Relaxed structures: In0.625Al0.375As/InAs0.4375P0.5625 on InP(001)

Each layer is strained to the substrate's lattice, and an alloy is one quasirandom cell.

A superlattice of the two layers (Al7As33In41P15), relaxed in r2SCAN:
96
Lattice="8.3226 0 0 0 8.3226 0 0 0 36.0915" pbc="T T T"
In 4.149 0 0.704
Al 4.159 4.165 0.673
In 0.014 8.284 0.736
In 0 4.195 0.758
As 6.109 4.167 2.149
As 2.211 4.167 2.173
As 2.091 8.316 2.305
As 6.234 8.316 2.262
In 2.123 2.123 3.81
In 6.202 2.118 3.76
In 2.134 6.199 3.823
In 6.192 6.204 3.773
As 8.299 2.192 5.305
As 8.299 6.131 5.306
As 4.19 2.08 5.427
As 4.19 6.242 5.445
Al 8.278 4.161 6.748
Al 4.201 0.003 6.77
In 8.27 0 6.754
Al 4.198 4.157 6.761
As 2.076 4.16 8.004
As 2.182 0.001 8.121
As 6.237 4.16 8.19
As 6.124 0.001 8.306
In 2.119 2.119 9.623
Al 6.206 2.115 9.62
In 2.119 6.203 9.622
Al 6.206 6.207 9.619
As 8.222 2.081 11.001
As 8.222 6.241 11.004
As 4.267 2.196 11.132
As 4.267 6.126 11.132
In 4.203 0 12.58
In 8.279 0.002 12.573
Al 4.198 4.161 12.605
In 8.288 4.159 12.573
As 2.173 4.158 14.004
As 2.076 0.003 14.091
As 6.149 4.159 14.079
As 6.245 0.002 14.189
In 2.099 2.104 15.64
In 2.092 6.218 15.63
In 6.227 2.118 15.699
In 6.235 6.205 15.69
As 0.017 2.116 17.221
As 0.018 6.207 17.22
As 4.147 6.225 17.233
As 4.147 2.099 17.257
In 8.294 0.001 18.751
In 0.017 4.162 18.842
In 4.147 4.175 18.835
In 4.189 8.311 18.781
P 2.087 4.172 20.33
P 6.24 4.171 20.284
As 2.075 8.314 20.304
P 6.247 8.314 20.266
In 6.213 2.077 21.73
In 2.118 2.115 21.817
In 6.244 6.245 21.763
In 2.08 6.21 21.85
P 4.195 2.084 23.277
As 8.297 2.084 23.301
P 4.191 6.239 23.273
P 8.294 6.237 23.278
In 4.208 8.321 24.744
In 4.214 4.164 24.751
In 8.272 4.214 24.807
In 8.277 8.269 24.799
As 2.097 4.179 26.292
P 6.226 4.178 26.298
As 2.098 8.305 26.287
P 6.225 8.306 26.294
In 6.242 2.083 27.741
In 2.077 2.077 27.833
In 6.2 6.239 27.791
In 2.127 6.245 27.882
As 4.19 2.086 29.348
P 4.193 6.236 29.345
As 8.291 2.079 29.362
As 8.296 6.246 29.36
In 4.215 8.274 30.847
In 8.265 -0.001 30.938
In 4.177 4.209 30.872
In 8.31 4.164 30.93
P 2.102 4.182 32.349
P 6.222 4.179 32.383
As 2.116 8.308 32.395
P 6.201 8.306 32.429
In 6.169 2.101 33.848
In 2.156 2.144 33.86
In 2.102 6.183 33.915
In 6.219 6.221 33.903
As 0.001 2.087 35.32
P 8.322 6.231 35.339
P 4.163 2.186 35.425
P 4.161 6.139 35.425
